Relaxed structures from a DFT study of K in place of Li at the 180° domain wall on (11-20) in R3c LiNbO3

They can include metastable forms and reference structures, such as a clean host or a free molecule. Learned potentials proposed many of the starting structures, and made any amorphous part.

The defect with the wall at one place (KLi43Nb44O132), relaxed in r2SCAN+rVV10:
220
Lattice="9.2254 2.9541 0 -9.2254 5.9081 0 4.6119 1.4767 28.1051" pbc="T T T"
O -1.586 2.252 0.321
O -6.203 5.219 0.329
O 3.038 4.904 0.368
O -1.576 7.851 0.366
O 3.129 2.052 0.644
O -1.478 4.997 0.644
Nb -2.823 3.515 1.335
Nb 4.082 3.539 1.262
Li 7.031 3.573 1.311
Nb -7.433 6.457 1.32
Nb -0.533 6.492 1.263
Li 2.422 6.533 1.317
Li 0.18 3.574 1.355
Li -4.444 6.528 1.354
O 5.456 4.988 1.987
O 0.837 7.94 1.984
O 5.437 2.271 2.223
O 0.829 5.228 2.224
O 0.867 1.937 2.283
O -3.745 4.895 2.283
O -1.432 3.4 2.84
O -6.047 6.354 2.843
O 3.168 3.753 2.942
O -1.448 6.703 2.943
O 7.771 3.508 3.163
O 3.162 6.465 3.167
Nb -0.53 2.028 3.825
Li 2.471 2.076 3.816
Nb -5.149 4.989 3.834
Li -2.14 5.03 3.824
Nb 1.767 4.985 3.847
Nb -2.85 7.941 3.844
Li 4.745 4.987 3.855
Li 0.134 7.937 3.85
O 0.865 3.492 4.518
O -3.749 6.447 4.52
O 0.864 0.769 4.737
O -3.747 3.729 4.738
O 5.507 3.403 4.832
O 0.896 6.357 4.833
O 3.201 4.877 5.389
O -1.413 7.836 5.386
O -1.437 2.252 5.477
O -6.052 5.203 5.484
O 3.171 2.013 5.7
O -1.441 4.97 5.699
Nb -2.836 3.505 6.382
Li 0.163 3.546 6.392
Nb 4.079 3.507 6.365
Li 7.054 3.51 6.364
Nb -7.452 6.461 6.382
Li -4.439 6.504 6.401
Nb -0.539 6.469 6.36
Li 2.447 6.463 6.362
O 5.473 4.982 7.051
O 0.86 7.935 7.052
O 5.477 2.27 7.279
O 0.864 5.218 7.275
O 0.879 1.92 7.375
O -3.732 4.87 7.381
O -1.433 3.409 7.937
O -6.048 6.363 7.938
O 3.146 3.746 8
O -1.47 6.698 7.993
O 7.767 3.505 8.231
O 3.157 6.455 8.235
Nb -0.508 2.027 8.889
Li 2.49 2.091 8.863
Nb -5.125 4.986 8.89
Li -2.122 5.046 8.858
Nb 1.784 5.004 8.936
Li 4.741 5.047 8.896
Li 0.125 8.002 8.9
Nb -2.822 7.957 8.954
O 0.837 3.517 9.569
O -3.779 6.469 9.575
O 0.749 6.374 9.842
O 5.359 3.416 9.856
O 9.957 3.725 9.886
O 5.337 6.679 9.898
O 3.07 4.847 10.495
O 7.674 5.161 10.528
O -1.539 7.806 10.479
O 3.059 8.117 10.526
O 2.973 2.104 10.801
O -1.645 5.063 10.801
Nb -2.593 3.57 11.418
Nb -7.207 6.528 11.425
Li 1.339 3.545 11.493
Li 8.287 3.522 11.476
Nb 4.311 3.606 11.478
Li -3.288 6.491 11.51
Nb -0.281 6.538 11.481
Li 3.672 6.487 11.48
O 5.26 5.078 12.148
O 0.642 8.036 12.142
O 0.66 1.907 12.353
O 5.229 2.219 12.449
O -3.95 4.837 12.387
O 0.641 5.163 12.409
O 2.925 3.696 13.007
O -1.688 6.665 12.992
O -1.701 3.371 13.112
O -6.295 6.298 13.102
O 2.954 6.549 13.345
O 7.563 3.614 13.351
Li 3.618 2.069 13.98
Li -0.985 5.025 13.963
Nb 2.043 5.058 14.012
Li 5.972 5.09 14.009
Nb 8.964 5.095 13.982
Nb -2.595 8.026 13.974
Li 1.347 8.028 14.014
Nb 4.344 8.018 14.01
O 0.616 3.64 14.689
O -4.013 6.581 14.67
O 0.592 6.289 14.816
O 5.246 3.41 14.919
O 9.913 3.802 14.928
O 5.229 6.672 15.033
O 7.551 5.187 15.609
O -1.768 7.773 15.642
O 2.944 8.138 15.576
O 2.923 4.87 15.667
O 2.933 2.179 15.878
O -1.707 5.081 15.884
Nb -0.307 6.477 16.466
Nb 2.063 9.502 16.526
Li 8.252 3.537 16.551
Li 1.357 3.588 16.592
Nb 4.36 3.572 16.566
Li -3.298 6.546 16.553
Li 3.628 6.532 16.584
Nb 6.63 6.505 16.566
O 0.558 8.089 16.829
O 5.234 5.101 17.258
O 5.244 7.825 17.513
O 5.249 2.257 17.563
O 9.859 4.793 17.554
O 0.657 5.3 17.574
O 2.928 3.691 18.149
O 7.528 6.38 18.247
O -1.621 6.709 18.159
O 2.953 9.305 18.173
O 7.586 3.595 18.509
O 2.956 6.554 18.516
K 0.839 8.017 19.132
Nb 4.334 8.012 19.144
Li 3.633 2.089 19.153
Nb 2.082 5.018 19.176
Li -0.975 5.095 19.209
Li 5.902 5.085 19.198
Nb 8.9 5.133 19.152
Nb -2.571 7.992 19.166
O 0.657 3.63 19.762
O -3.992 6.596 19.804
O 5.257 3.394 20.082
O 5.193 6.705 20.18
O 0.587 6.024 20.273
O 9.756 4.023 20.414
O 7.453 5.243 20.718
O 2.973 4.865 20.818
O -1.616 7.81 20.779
O 2.936 8.233 20.759
O 2.943 2.176 21.085
O -1.768 5.121 21.117
Li 1.33 3.592 21.741
Nb 4.367 3.571 21.736
Li 8.242 3.617 21.726
Li -3.313 6.501 21.742
Li 3.621 6.568 21.738
Nb 11.27 3.622 21.771
Nb -0.307 6.481 21.845
Nb 6.611 6.537 21.776
O 5.225 5.101 22.428
O 0.637 8.032 22.363
O 5.242 2.228 22.718
O 5.183 7.81 22.668
O 9.905 4.917 22.778
O 0.572 5.134 22.835
O 2.934 3.736 23.306
O -1.721 6.663 23.33
O 7.53 6.338 23.421
O 2.913 9.317 23.44
O 7.553 3.622 23.633
O 2.902 6.582 23.642
Li 3.648 2.135 24.309
Nb 6.638 2.145 24.319
Li 5.914 5.048 24.331
Li -0.965 5.069 24.338
Nb 2.04 5.058 24.306
Li 1.313 7.997 24.311
Nb 4.315 8.038 24.326
Nb 8.944 5.099 24.351
O 0.627 3.622 25.044
O -3.986 6.565 24.977
O 5.229 3.357 25.203
O 0.624 6.338 25.229
O 9.818 3.706 25.344
O 5.217 6.675 25.319
O 2.965 4.841 25.943
O 7.514 5.175 25.896
O -1.655 7.8 25.936
O 2.919 8.13 25.885
O 12.171 5.081 26.179
O 7.553 8.046 26.188
Li 8.225 3.539 26.812
Nb 11.217 3.599 26.83
Li -3.248 6.491 26.837
Li 3.612 6.494 26.809
Nb 6.606 6.559 26.839
Li 1.367 3.542 26.865
Nb 4.31 3.578 26.9
Nb -0.281 6.531 26.888
O 5.26 5.068 27.517
O 0.651 8.024 27.533
O 5.357 2.217 27.792
O 9.988 4.864 27.846
O 0.746 5.173 27.804
O 5.364 7.816 27.838

The defect with the wall at one place (KLi43Nb44O132), relaxed in r2SCAN+rVV10:
220
Lattice="9.2254 2.9541 0 -9.2254 5.9081 0 4.6119 1.4767 28.1051" pbc="T T T"
O -1.567 2.267 0.278
O 3.056 4.908 0.31
O -6.183 5.216 0.262
O -1.554 7.86 0.308
O 3.148 2.052 0.584
O -1.469 5.01 0.584
Nb 4.096 3.544 1.203
Nb -0.516 6.495 1.211
Nb 1.784 0.578 1.267
Nb -2.808 3.51 1.263
Li 0.164 3.57 1.277
Li 7.058 3.582 1.265
Li -4.433 6.533 1.294
Li 2.442 6.547 1.261
O 5.468 4.99 1.93
O 0.862 7.94 1.925
O 0.844 5.208 2.136
O 0.862 1.952 2.191
O 5.454 2.279 2.17
O -3.726 4.895 2.232
O -1.423 3.418 2.79
O -6.034 6.357 2.774
O 3.203 3.743 2.895
O -1.428 6.723 2.885
O 7.774 3.519 3.128
O 3.166 6.455 3.134
Li 2.487 2.09 3.747
Nb -0.541 2.056 3.798
Nb 6.382 2.052 3.795
Nb -5.128 4.996 3.76
Li -2.117 5.045 3.765
Nb 1.762 4.976 3.767
Li 4.755 4.981 3.792
Li 0.153 7.951 3.798
O 0.884 3.476 4.472
O -3.711 6.443 4.453
O 0.91 0.828 4.599
O -3.744 3.706 4.702
O 0.813 6.268 4.71
O 5.497 3.398 4.817
O -1.424 2.244 5.45
O 3.175 4.882 5.393
O -5.958 5.25 5.424
O -1.443 7.839 5.359
O 3.208 2.034 5.666
O -1.432 4.936 5.661
Nb 1.807 0.638 6.252
Li -4.427 6.479 6.337
Nb -0.563 6.474 6.312
Li 2.473 6.532 6.337
Nb -2.86 3.544 6.352
Li 0.145 3.529 6.377
Li 7.095 3.537 6.369
Nb 4.094 3.564 6.352
O 0.942 7.889 6.611
O 5.49 4.969 7.042
O 5.482 2.246 7.296
O -3.75 4.86 7.346
O 0.867 5.278 7.337
O 0.842 1.816 7.357
O -1.428 3.424 7.931
O -6.104 6.315 7.94
O 3.196 3.69 8.03
O -1.455 6.673 7.956
O 7.768 3.516 8.299
O 3.139 6.475 8.292
Nb 6.39 2.059 8.93
Nb 1.824 4.938 8.938
Li -2.137 5.027 8.938
K 0.658 7.962 8.915
Li 2.47 2.019 8.993
Nb -0.584 2.097 8.962
Nb -5.156 5.031 8.952
Li 4.82 4.986 8.982
O 0.839 3.489 9.545
O -3.736 6.429 9.588
O 5.466 6.679 9.865
O 5.529 3.366 9.963
O 0.91 1.094 10.055
O 0.968 6.049 10.198
O 3.27 4.828 10.5
O -1.439 7.747 10.541
O 7.748 5.206 10.6
O 3.112 8.17 10.562
O 3.264 1.997 10.9
O -1.446 4.942 10.868
Li 0.164 3.527 11.527
Li 7.099 3.502 11.523
Li -4.418 6.527 11.528
Li 2.481 6.454 11.509
Nb 6.355 6.502 11.522
Nb 4.11 3.533 11.561
Nb 11.028 3.592 11.631
Nb -0.548 6.45 11.556
O 0.858 7.949 12.147
O 5.495 4.973 12.211
O 5.538 2.264 12.451
O -3.746 4.891 12.501
O 0.923 1.985 12.617
O 0.816 5.157 12.561
O -1.439 3.382 13.088
O -6.008 6.363 13.111
O 3.189 3.734 13.203
O -1.419 6.663 13.222
O 7.819 3.491 13.424
O 3.168 6.451 13.414
Li 2.459 2.048 14.122
Li -2.153 4.982 14.093
Nb 1.776 4.975 14.137
Li 4.806 5.026 14.116
Nb 8.68 5.013 14.091
Nb -2.82 7.943 14.112
Nb 4.083 7.926 14.105
Li 0.184 7.985 14.096
O 0.867 3.498 14.827
O -3.746 6.463 14.76
O 10.097 3.737 15.011
O 5.491 6.718 14.986
O 5.503 3.399 15.101
O 0.902 6.368 15.126
O 3.207 4.899 15.677
O 7.753 5.231 15.725
O -1.424 7.852 15.666
O 3.148 8.181 15.717
O 3.167 2.028 15.97
O -1.45 4.993 15.961
Nb 4.114 3.513 16.622
Li 0.127 3.578 16.649
Li 7.107 3.577 16.593
Li -4.484 6.537 16.622
Nb -0.498 6.473 16.615
Li 2.494 6.533 16.597
Nb 11.001 3.543 16.674
Nb 6.411 6.497 16.687
O 5.459 5.006 17.301
O 0.843 7.958 17.316
O 5.356 2.26 17.619
O 9.973 4.902 17.586
O 0.733 5.211 17.628
O 5.361 7.857 17.574
O 7.694 6.346 18.207
O 3.085 9.287 18.215
O 3.069 3.693 18.256
O -1.542 6.655 18.254
O 7.587 3.6 18.532
O 2.979 6.545 18.532
Li 3.685 2.064 19.206
Li -0.922 5.024 19.2
Li 5.926 5.022 19.244
Nb 2.027 5.058 19.152
Nb 8.932 5.08 19.225
Nb -2.583 8.014 19.154
Li 1.326 7.976 19.243
Nb 4.316 8.046 19.21
O 0.653 3.609 19.874
O -3.954 6.565 19.871
O 5.279 3.368 20.111
O 0.671 6.324 20.111
O 9.855 3.702 20.17
O 5.242 6.66 20.17
O 7.54 5.196 20.727
O 2.93 8.15 20.73
O 2.942 4.844 20.829
O -1.667 7.802 20.83
O 2.948 2.131 21.055
O -1.662 5.088 21.051
Li 1.365 3.608 21.744
Nb 4.344 3.608 21.738
Li 8.251 3.566 21.713
Nb 11.26 3.608 21.726
Li 3.638 6.519 21.705
Li -3.249 6.565 21.739
Nb -0.265 6.561 21.735
Nb 6.641 6.568 21.716
O 5.247 5.103 22.405
O 0.636 8.056 22.407
O 9.857 4.865 22.625
O 5.247 7.825 22.625
O 5.217 2.237 22.72
O 0.606 5.192 22.72
O 2.911 3.717 23.276
O -1.701 6.667 23.274
O 7.55 6.343 23.365
O 2.94 9.301 23.372
O 7.553 3.624 23.587
O 2.941 6.581 23.588
Li 3.667 2.133 24.251
Li 5.95 5.046 24.281
Li -0.94 5.085 24.253
Nb 2.035 5.088 24.257
Nb 8.948 5.088 24.273
Nb -2.573 8.034 24.251
Li 1.327 7.997 24.29
Nb 4.339 8.04 24.273
O 0.641 3.611 24.939
O -3.971 6.566 24.94
O 5.249 3.373 25.162
O 0.636 6.322 25.167
O 9.847 3.722 25.269
O 5.235 6.673 25.262
O 7.546 5.183 25.824
O 2.936 8.137 25.825
O 2.969 4.847 25.888
O -1.639 7.803 25.881
O 12.183 5.091 26.123
O 7.573 8.041 26.119
Li 8.235 3.548 26.747
Li 1.375 3.545 26.786
Nb 4.331 3.586 26.828
Nb 11.239 3.607 26.78
Li -3.235 6.498 26.789
Nb -0.289 6.543 26.845
Li 3.624 6.501 26.753
Nb 6.623 6.567 26.779
O 5.279 5.074 27.457
O 0.67 8.03 27.464
O 5.368 2.216 27.73
O 0.757 5.175 27.744
O 10.004 4.866 27.786
O 5.384 7.819 27.774

The defect with the wall at one place (KLi43Nb44O132), relaxed in r2SCAN+rVV10:
220
Lattice="9.2254 2.9541 0 -9.2254 5.9081 0 4.6119 1.4767 28.1051" pbc="T T T"
O -1.585 2.258 0.297
O 3.041 4.9 0.338
O -6.198 5.21 0.297
O -1.57 7.853 0.34
O 3.135 2.046 0.615
O -1.479 5 0.614
Nb 4.084 3.537 1.236
Nb -0.526 6.488 1.233
Nb -2.827 3.512 1.291
Li 0.177 3.575 1.321
Li 7.033 3.578 1.284
Nb -7.431 6.46 1.299
Li -4.437 6.526 1.328
Li 2.427 6.528 1.289
O 5.456 4.986 1.956
O 0.843 7.939 1.957
O 0.867 1.939 2.25
O 5.442 2.271 2.196
O 0.831 5.226 2.195
O -3.743 4.891 2.254
O -1.434 3.403 2.811
O -6.043 6.352 2.812
O 3.17 3.75 2.914
O -1.444 6.705 2.914
O 7.77 3.511 3.133
O 3.165 6.459 3.141
Nb -0.538 2.037 3.791
Li 2.474 2.078 3.781
Nb -5.145 4.984 3.809
Li -2.142 5.029 3.795
Nb 1.767 4.987 3.821
Li 4.751 4.988 3.826
Nb -2.841 7.938 3.816
Li 0.132 7.933 3.821
O 0.864 3.488 4.485
O -3.746 6.447 4.49
O 0.861 0.761 4.69
O -3.744 3.732 4.72
O 5.508 3.401 4.806
O 0.895 6.358 4.801
O -1.441 2.247 5.448
O 3.201 4.873 5.364
O -1.409 7.832 5.362
O -6.05 5.209 5.453
O 3.17 2.01 5.668
O -1.436 4.971 5.673
Nb 1.754 0.572 6.337
Nb 4.085 3.501 6.33
Li 7.064 3.504 6.346
Nb -0.533 6.465 6.343
Li 2.449 6.47 6.339
Nb -2.826 3.497 6.364
Li 0.158 3.556 6.36
Li -4.442 6.498 6.361
O 5.473 4.979 7.029
O 0.861 7.943 7.021
O 5.472 2.267 7.247
O 0.883 5.219 7.234
O 0.859 1.94 7.306
O -3.729 4.864 7.366
O -1.428 3.416 7.907
O -6.059 6.359 7.909
O 3.149 3.721 7.978
O -1.481 6.696 7.968
O 7.766 3.503 8.238
O 3.178 6.447 8.219
Li -2.133 5.026 8.841
Nb -0.5 2.033 8.885
Li 2.447 2.063 8.857
Nb -5.131 5.007 8.851
Nb 1.814 4.972 8.896
Li 4.748 5.053 8.879
Nb -2.824 7.95 8.925
Li 0.196 8.044 8.875
O -3.793 6.462 9.543
O 0.823 3.538 9.569
O 0.705 6.325 9.74
O 5.354 3.424 9.84
O 10.052 3.833 9.76
O 5.361 6.672 9.902
O 3.069 4.863 10.493
O 7.693 5.16 10.542
O -1.632 7.778 10.483
O 3.096 8.133 10.506
O 2.978 2.149 10.783
O -1.655 5.045 10.792
Nb -2.649 3.525 11.418
Nb -7.185 6.532 11.413
Nb -0.322 6.456 11.358
Li 1.338 3.546 11.526
Li 8.242 3.48 11.492
Nb 4.317 3.576 11.456
Li -3.304 6.508 11.491
Li 3.605 6.488 11.494
O 0.625 8.069 11.708
O 5.276 5.077 12.16
O -3.935 4.839 12.418
O 0.675 1.815 12.451
O 5.265 2.249 12.455
O 0.677 5.284 12.466
O 2.942 3.69 13.028
O -1.602 6.71 13.024
O -1.675 3.396 13.135
O -6.25 6.327 13.055
O 7.62 3.575 13.397
O 2.971 6.543 13.4
Li 3.636 2.073 14.028
Nb 8.895 5.148 14.033
Nb -2.576 7.998 14.04
K 0.836 8.022 14.02
Nb 4.338 8.011 14.039
Nb 2.084 5.023 14.071
Li -0.985 5.082 14.079
Li 5.926 5.102 14.085
O 0.683 3.617 14.654
O -3.981 6.587 14.692
O 5.279 3.393 14.969
O 5.195 6.699 15.073
O 0.603 6.018 15.152
O 9.755 4.023 15.311
O 7.461 5.233 15.603
O 2.942 8.224 15.639
O 2.981 4.859 15.708
O -1.62 7.789 15.659
O 2.961 2.172 15.968
O -1.754 5.112 16.001
Li 1.339 3.59 16.629
Nb 4.379 3.567 16.622
Li 8.24 3.604 16.602
Nb 11.27 3.622 16.644
Li -3.303 6.502 16.617
Li 3.628 6.564 16.627
Nb -0.3 6.474 16.726
Nb 6.621 6.531 16.663
O 0.635 8.026 17.242
O 5.228 5.099 17.314
O 5.195 7.816 17.547
O 5.252 2.23 17.607
O 9.922 4.927 17.664
O 0.581 5.136 17.722
O 2.948 3.731 18.204
O -1.708 6.655 18.227
O 7.529 6.33 18.304
O 2.903 9.306 18.316
O 7.556 3.617 18.524
O 2.905 6.579 18.534
Li 3.631 2.103 19.197
Li -0.97 5.039 19.231
Nb 2.05 5.046 19.197
Li 5.939 5.068 19.21
Nb 8.966 5.078 19.239
Nb -2.575 8.035 19.206
Li 1.332 8.015 19.185
Nb 4.331 8.023 19.205
O 0.613 3.633 19.93
O -4.005 6.583 19.858
O 5.225 3.385 20.09
O 0.618 6.36 20.113
O 9.816 3.701 20.221
O 5.214 6.678 20.192
O 7.503 5.189 20.781
O -1.692 7.825 20.845
O 2.912 8.144 20.771
O 2.928 4.866 20.854
O 2.916 2.141 21.082
O -1.702 5.104 21.089
Li 8.259 3.578 21.75
Li 3.643 6.532 21.743
Nb 2.031 9.489 21.744
Li 1.345 3.58 21.776
Nb 4.338 3.585 21.753
Li -3.272 6.529 21.751
Nb -0.263 6.54 21.755
Nb 6.641 6.544 21.752
O 5.223 5.096 22.42
O 0.614 8.053 22.436
O 5.214 2.231 22.725
O 9.837 4.864 22.663
O 0.601 5.183 22.735
O 5.216 7.815 22.657
O 2.907 3.717 23.294
O -1.712 6.675 23.296
O 7.535 6.35 23.408
O 2.921 9.301 23.405
O 7.532 3.629 23.622
O 2.922 6.578 23.622
Li 3.651 2.129 24.284
Li 5.923 5.036 24.309
Li -0.96 5.085 24.283
Nb 2.032 5.075 24.288
Nb 8.941 5.082 24.299
Nb -2.583 8.029 24.283
Li 1.312 7.994 24.311
Nb 4.323 8.038 24.299
O 0.631 3.611 24.967
O -3.983 6.566 24.964
O 5.227 3.363 25.188
O 0.619 6.318 25.19
O 9.832 3.716 25.3
O 5.22 6.671 25.297
O 2.961 4.844 25.913
O 7.533 5.177 25.86
O -1.652 7.799 25.913
O 2.92 8.13 25.859
O 12.17 5.085 26.153
O 7.556 8.04 26.152
Li 1.365 3.536 26.817
Li 8.229 3.543 26.782
Nb 11.225 3.601 26.808
Li -3.251 6.491 26.817
Li 3.619 6.495 26.78
Nb 6.613 6.555 26.804
Nb 4.322 3.576 26.867
Nb -0.295 6.535 26.863
O 5.266 5.069 27.491
O 0.653 8.022 27.494
O 5.36 2.216 27.769
O 9.987 4.86 27.813
O 0.742 5.169 27.766
O 5.371 7.815 27.811

The defect with the wall at one place (KLi43Nb44O132), relaxed in r2SCAN+rVV10:
220
Lattice="9.2254 2.9541 0 -9.2254 5.9081 0 4.6119 1.4767 28.1051" pbc="T T T"
O -1.584 2.26 0.295
O 3.036 4.904 0.34
O -6.197 5.213 0.296
O -1.576 7.857 0.342
O 3.137 2.051 0.616
O -1.476 5.005 0.616
Nb 4.081 3.546 1.232
Nb -0.528 6.499 1.229
Nb -2.821 3.516 1.298
Li 0.174 3.577 1.323
Li 7.034 3.584 1.285
Nb -7.43 6.466 1.298
Li -4.439 6.53 1.326
Li 2.427 6.536 1.288
O 5.46 4.987 1.955
O 0.847 7.941 1.956
O 0.873 1.943 2.247
O 5.44 2.273 2.201
O 0.829 5.228 2.198
O -3.736 4.896 2.25
O -1.427 3.401 2.809
O -6.039 6.354 2.809
O 3.179 3.756 2.922
O -1.435 6.712 2.922
O 7.774 3.509 3.14
O 3.167 6.459 3.142
Nb -0.527 2.034 3.797
Li 2.486 2.079 3.793
Nb -5.142 4.988 3.808
Li -2.127 5.033 3.796
Nb 1.768 4.991 3.814
Li 4.761 4.985 3.822
Nb -2.841 7.94 3.811
Li 0.148 7.936 3.82
O 0.877 3.489 4.483
O -3.735 6.444 4.489
O 0.875 0.762 4.693
O -3.735 3.722 4.709
O 5.516 3.396 4.821
O 0.901 6.355 4.813
O -1.42 2.254 5.447
O 3.203 4.882 5.382
O -6.034 5.206 5.446
O -1.41 7.838 5.381
O 3.191 2.016 5.68
O -1.422 4.975 5.682
Nb 4.087 3.525 6.336
Nb -0.53 6.485 6.345
Li 2.465 6.496 6.341
Nb 1.759 0.583 6.354
Nb -2.829 3.519 6.356
Li 0.147 3.529 6.354
Li 7.083 3.535 6.354
Li -4.455 6.489 6.361
O 5.505 4.971 7.029
O 0.891 7.925 7.03
O 0.894 5.181 7.234
O 0.886 1.936 7.308
O 5.502 2.251 7.273
O -3.7 4.877 7.343
O -1.402 3.396 7.905
O -6.018 6.349 7.89
O 3.214 3.708 8.013
O -1.423 6.68 8.004
O 7.805 3.491 8.248
O 3.194 6.433 8.237
Nb -0.533 2.046 8.922
Li 2.465 2.04 8.87
Nb -5.134 5 8.869
Li -2.137 4.988 8.88
Nb 1.786 4.963 8.868
Li 4.795 5.018 8.9
Nb -2.82 7.94 8.908
Li 0.208 8.001 8.924
O 0.877 3.495 9.586
O -3.721 6.444 9.565
O 10.149 3.819 9.739
O 0.812 6.274 9.809
O 5.491 6.678 9.825
O 5.499 3.4 9.923
O 3.179 4.89 10.503
O -1.454 7.826 10.483
O 3.233 8.203 10.514
O 7.777 5.21 10.561
O 3.193 2.046 10.754
O -1.453 4.939 10.762
Nb 1.85 0.636 11.423
Nb 4.141 3.547 11.422
Nb -0.496 6.434 11.38
Li -4.441 6.507 11.446
Li 2.499 6.561 11.421
Li 0.155 3.545 11.475
Li 7.14 3.55 11.458
Nb 6.386 6.5 11.484
O 0.926 7.903 11.703
O 5.478 4.984 12.149
O -3.868 4.865 12.433
O 0.715 1.798 12.477
O 5.376 2.253 12.458
O 0.751 5.268 12.47
O -6.146 6.326 13.009
O -1.527 3.427 13.068
O 3.082 3.661 13.084
O -1.478 6.693 13.069
O 7.628 3.558 13.424
O 2.971 6.527 13.401
Nb 2.054 4.99 14.02
Nb -2.624 7.975 14.007
K 0.782 8.017 14.02
Li 3.645 2.037 14.059
Li 5.85 5.045 14.137
Li -0.944 5.066 14.107
Nb 8.837 5.136 14.084
Nb 4.263 8.013 14.069
O 0.709 3.577 14.663
O -3.966 6.558 14.702
O 5.306 3.356 15
O 5.185 6.683 15.065
O 0.635 6.002 15.172
O 9.745 4.001 15.344
O 7.437 5.231 15.578
O 2.931 8.214 15.622
O 2.98 4.825 15.692
O -1.617 7.751 15.664
O 2.973 2.141 15.967
O -1.738 5.088 15.991
Li 1.342 3.624 16.623
Nb 4.356 3.577 16.628
Li 8.19 3.566 16.588
Li -3.288 6.532 16.616
Li 3.59 6.529 16.612
Nb 11.251 3.63 16.657
Nb -0.308 6.491 16.712
Nb 6.591 6.551 16.661
O 5.22 5.096 17.317
O 0.642 8.018 17.261
O 5.196 7.819 17.539
O 5.235 2.232 17.624
O 9.939 4.934 17.671
O 0.564 5.139 17.736
O 2.934 3.724 18.203
O -1.718 6.646 18.227
O 7.52 6.316 18.287
O 2.897 9.297 18.321
O 7.556 3.609 18.518
O 2.904 6.572 18.53
Li 3.632 2.102 19.192
Li -0.973 5.036 19.218
Nb 2.031 5.047 19.19
Li 5.937 5.064 19.207
Nb 8.959 5.075 19.237
Nb -2.582 8.029 19.197
Li 1.327 8.011 19.19
Nb 4.322 8.021 19.206
O 0.598 3.629 19.934
O -4.011 6.575 19.86
O 5.223 3.385 20.092
O 0.617 6.363 20.119
O 9.81 3.7 20.22
O 5.21 6.677 20.187
O 7.496 5.187 20.776
O -1.702 7.821 20.843
O 2.908 8.139 20.77
O 2.915 4.859 20.851
O 2.913 2.135 21.08
O -1.705 5.1 21.084
Nb 4.331 3.588 21.748
Li 8.249 3.574 21.746
Li 3.632 6.525 21.741
Nb 6.637 6.544 21.749
Nb 2.025 9.488 21.742
Li 1.34 3.586 21.774
Li -3.277 6.535 21.75
Nb -0.272 6.543 21.754
O 5.215 5.1 22.417
O 0.606 8.055 22.435
O 5.207 2.236 22.726
O 9.835 4.865 22.663
O 0.593 5.187 22.737
O 5.213 7.816 22.655
O 2.899 3.717 23.294
O -1.721 6.675 23.295
O 7.53 6.35 23.405
O 2.916 9.3 23.404
O 7.529 3.631 23.622
O 2.919 6.579 23.622
Li 3.648 2.133 24.281
Li 5.917 5.037 24.304
Li -0.964 5.089 24.281
Nb 2.026 5.075 24.286
Nb 8.936 5.084 24.296
Nb -2.588 8.031 24.283
Li 1.306 7.994 24.309
Nb 4.319 8.04 24.295
O 0.626 3.611 24.968
O -3.988 6.566 24.964
O 5.224 3.366 25.188
O 0.616 6.32 25.19
O 9.829 3.719 25.301
O 5.217 6.674 25.297
O 2.958 4.844 25.912
O 7.531 5.178 25.862
O -1.655 7.799 25.911
O 2.918 8.132 25.861
O 12.168 5.086 26.153
O 7.555 8.041 26.153
Li 1.365 3.541 26.818
Li 8.225 3.541 26.781
Nb 11.221 3.603 26.804
Li -3.248 6.496 26.815
Li 3.614 6.495 26.78
Nb 6.609 6.556 26.8
Nb 4.32 3.579 26.868
Nb -0.293 6.535 26.865
O 5.263 5.073 27.491
O 0.651 8.026 27.493
O 5.361 2.219 27.768
O 9.985 4.864 27.817
O 0.745 5.173 27.769
O 5.37 7.82 27.815
